Relaxed surfaces of GeSn2O6 (P42/mnm)

Miller indices refer to the conventional cell with roughly a = 4.6 Å, c = 9.2 Å. A slab's termination, or an adsorbate's site, needn't be the most stable one. Unless it was free, the lattice is the bulk crystal's, which may come from another functional.

A (101) slab (12 Ge, 72 O and 24 Sn atoms), relaxed in r2SCAN+rVV10:
108
Lattice="9.265 0 0 0 10.3506 0 0 0 26.7079" pbc="T T F"
O 0.479 1.508 6.905
O 5.111 1.508 6.905
O 3.646 8.937 7.114
O 8.278 8.937 7.114
Ge 4.534 10.336 7.572
Ge 9.167 10.336 7.572
O 0.709 4.498 8.18
O 5.341 4.498 8.18
O 3.133 6.201 8.392
O 7.766 6.201 8.392
O 1.35 9.72 8.44
O 5.982 9.72 8.44
Sn 0.013 2.733 8.509
Sn 4.646 2.733 8.509
Sn 2.458 7.97 8.548
Sn 7.09 7.97 8.548
O 3.614 0.972 8.776
O 8.247 0.972 8.776
Sn 4.518 5.522 9.705
Sn 9.151 5.522 9.705
O 0.845 7.392 9.764
O 5.478 7.392 9.764
O 1.325 2.14 9.925
O 5.957 2.14 9.925
O 3.503 3.686 9.985
O 8.136 3.686 9.985
Sn 2.246 0.333 10.089
Sn 6.878 0.333 10.089
O 3.301 8.938 10.097
O 7.933 8.938 10.097
O 1.323 4.789 11.104
O 5.955 4.789 11.104
O 0.809 9.937 11.222
O 5.441 9.937 11.222
Ge 2.227 3.142 11.278
Ge 6.86 3.142 11.278
O 3.702 6.577 11.333
O 8.335 6.577 11.333
Ge 4.6 8.221 11.273
Ge 9.232 8.221 11.273
O 3.104 1.449 11.523
O 7.737 1.449 11.523
O 1.302 7.651 12.439
O 5.935 7.651 12.439
O 0.891 2.515 12.539
O 5.524 2.515 12.539
Sn 2.245 5.842 12.613
Sn 6.878 5.842 12.613
Sn 4.568 0.702 12.716
Sn 9.201 0.702 12.716
O 3.122 4.012 12.699
O 7.755 4.012 12.699
O 3.699 9.176 12.697
O 8.332 9.176 12.697
O 1.383 0.13 14.011
O 6.016 0.13 14.011
O 0.806 5.294 14.009
O 5.438 5.294 14.009
Sn 2.252 8.604 13.992
Sn 6.885 8.604 13.992
Sn 4.561 3.464 14.095
Sn 9.194 3.464 14.095
O 3.208 6.792 14.169
O 7.84 6.792 14.169
O 3.619 1.655 14.269
O 8.251 1.655 14.269
O 0.788 7.857 15.185
O 5.421 7.857 15.185
Ge 2.284 1.085 15.434
Ge 6.916 1.085 15.434
O 1.386 2.729 15.375
O 6.019 2.729 15.375
Ge 4.543 6.164 15.43
Ge 9.176 6.164 15.43
O 3.125 9.719 15.486
O 7.757 9.719 15.486
O 3.639 4.517 15.604
O 8.271 4.517 15.604
O 0.984 0.368 16.611
O 5.617 0.368 16.611
Sn 4.562 8.973 16.619
Sn 9.195 8.973 16.619
O 1.187 5.62 16.723
O 5.82 5.62 16.723
O 3.641 7.166 16.783
O 8.274 7.166 16.783
O 3.162 1.914 16.944
O 7.794 1.914 16.944
Sn 2.202 3.784 17.003
Sn 6.834 3.784 17.003
O 1.298 8.334 17.932
O 5.93 8.334 17.932
Sn 0.141 1.336 18.16
Sn 4.774 1.336 18.16
Sn 2.33 6.573 18.199
Sn 6.962 6.573 18.199
O 0.817 3.105 18.316
O 5.45 3.105 18.316
O 3.666 9.937 18.268
O 8.298 9.937 18.268
O 3.025 4.808 18.528
O 7.658 4.808 18.528
Ge 2.218 9.321 19.136
Ge 6.851 9.321 19.136
O 1.329 0.369 19.593
O 5.962 0.369 19.593
O 2.795 7.798 19.803
O 7.427 7.798 19.803

A (001) slab (8 Ge, 48 O and 16 Sn atoms), relaxed in r2SCAN+rVV10:
72
Lattice="4.6325 0 0 0 9.265 0 0 0 32.7922" pbc="T T F"
O 1.684 3.118 7.058
O 2.946 6.147 7.057
Ge 2.315 4.633 7.597
O 1.046 0.62 8.573
O 3.587 8.644 8.573
Sn 2.256 2.087 8.74
O 3.539 3.781 8.66
O 1.091 5.485 8.66
Sn 2.375 7.179 8.74
Sn 0 0 10.179
Sn 4.632 4.633 10.215
O 1.348 3.101 10.294
O 3.283 6.164 10.294
O 3.293 1.534 10.374
O 1.339 7.731 10.374
O 1.015 0.92 11.759
Ge 2.304 2.328 11.785
O 3.604 3.737 11.766
O 1.028 5.527 11.766
Ge 2.328 6.937 11.785
O 3.617 8.345 11.759
O 3.22 1.485 13.217
O 1.409 3.157 13.222
O 3.223 6.108 13.222
O 1.412 7.78 13.217
Sn 0 0 13.288
Sn 0 4.632 13.31
O 0.887 0.852 14.941
Sn 2.318 2.312 14.86
Sn 2.315 6.953 14.86
O 3.745 8.413 14.941
O 3.744 3.778 14.951
O 0.888 5.487 14.951
Ge 0 0 16.391
O 3.298 1.367 16.398
O 1.335 3.266 16.394
Ge 0 4.633 16.402
O 3.298 5.999 16.394
O 1.335 7.898 16.398
O 0.889 0.854 17.841
O 3.744 8.411 17.841
Sn 2.315 2.321 17.932
O 3.745 3.781 17.851
O 0.887 5.484 17.851
Sn 2.318 6.944 17.932
Sn 0 0 19.482
Sn 0 4.633 19.504
O 3.224 1.475 19.57
O 1.413 3.148 19.575
O 3.22 6.118 19.575
O 1.409 7.79 19.57
O 1.028 0.895 21.026
Ge 2.328 2.304 21.007
O 3.618 3.712 21.033
O 1.015 5.553 21.033
Ge 2.305 6.961 21.007
O 3.605 8.37 21.026
O 1.339 3.098 22.419
O 3.294 6.167 22.418
O 3.284 1.532 22.498
O 1.349 7.733 22.498
Sn 0.001 0 22.577
Sn 0 4.632 22.613
O 1.093 0.852 24.132
Sn 2.376 2.546 24.052
Sn 2.257 6.719 24.052
O 3.541 8.412 24.132
O 3.587 4.012 24.219
O 1.045 5.254 24.219
Ge 2.317 0 25.195
O 2.948 1.515 25.734
O 1.686 7.75 25.735

A (110) slab (12 Ge, 72 O and 24 Sn atoms), relaxed in r2SCAN+rVV10 with the first 36 atoms held:
108
Lattice="6.5513 0 0 0 9.2561 0 0 0 33.388" pbc="T T F"
O 0 0 13.691
O 0 3.181 13.824
O 0 6.076 13.824
Ge 3.276 0 15.056
O 2.044 1.447 15.056
O 4.507 1.447 15.056
Sn 0 1.54 15.056
Sn 3.276 3.088 15.056
Ge 0 4.628 15.056
O 1.911 4.628 15.056
O 4.641 4.628 15.056
Sn 3.276 6.168 15.056
Sn 0 7.716 15.056
O 2.044 7.809 15.056
O 4.507 7.809 15.056
O 0 3.181 16.288
O 0 6.076 16.288
O 0 0 16.421
O 3.276 0 16.967
O 3.276 3.181 17.1
O 3.276 6.076 17.1
Ge 0 0 18.332
O 1.232 1.447 18.332
O 5.319 1.447 18.332
Sn 3.276 1.54 18.332
Sn 0 3.088 18.332
O 1.365 4.628 18.332
Ge 3.276 4.628 18.332
O 5.186 4.628 18.332
Sn 0 6.168 18.332
Sn 3.276 7.716 18.332
O 1.232 7.809 18.332
O 5.319 7.809 18.332
O 3.276 3.181 19.564
O 3.276 6.076 19.564
O 3.276 0 19.697
O 0 0 7.136
O 0 3.193 7.203
O 0 6.063 7.203
Sn 0 1.551 8.339
Ge 0 4.628 8.274
O 2 4.628 8.299
O 4.551 4.628 8.299
Sn 0 7.706 8.339
O 2.09 1.415 8.403
O 4.461 1.415 8.403
O 2.09 7.842 8.403
O 4.461 7.842 8.403
Sn 3.276 3.067 8.583
Sn 3.276 6.189 8.583
Ge 3.276 0 8.715
O 0 3.177 9.697
O 0 6.079 9.697
O 0 0 9.86
O 3.276 0 10.498
O 3.276 3.171 10.571
O 3.276 6.085 10.571
Ge 0 0 11.728
Sn 0 3.088 11.733
Sn 0 6.168 11.733
O 1.246 1.453 11.793
O 5.306 1.453 11.793
O 1.38 4.628 11.778
Ge 3.276 4.628 11.812
O 5.171 4.628 11.778
O 1.246 7.803 11.793
O 5.306 7.803 11.793
Sn 3.276 1.553 11.861
Sn 3.276 7.703 11.861
O 3.276 3.198 13.029
O 3.276 6.058 13.029
O 3.276 0 13.172
O 0 0 20.216
O 0 3.198 20.359
O 0 6.058 20.359
Sn 0 1.553 21.527
Sn 0 7.703 21.527
O 2.03 1.453 21.595
O 4.521 1.453 21.595
Ge 0 4.628 21.576
O 1.895 4.628 21.61
O 4.656 4.628 21.61
O 2.03 7.803 21.595
O 4.521 7.803 21.595
Ge 3.276 0 21.66
Sn 3.276 3.088 21.655
Sn 3.276 6.168 21.655
O 0 3.171 22.817
O 0 6.085 22.817
O 0 0 22.89
O 3.276 0 23.528
O 3.276 3.177 23.691
O 3.276 6.079 23.691
Ge 0 0 24.673
Sn 0 3.067 24.805
Sn 0 6.189 24.805
O 1.185 1.415 24.985
O 5.366 1.415 24.985
Sn 3.276 1.551 25.049
Sn 3.276 7.706 25.049
O 1.185 7.842 24.985
O 5.366 7.842 24.985
O 1.276 4.628 25.089
Ge 3.276 4.628 25.114
O 5.276 4.628 25.089
O 3.276 3.193 26.185
O 3.276 6.063 26.185
O 3.276 0 26.252
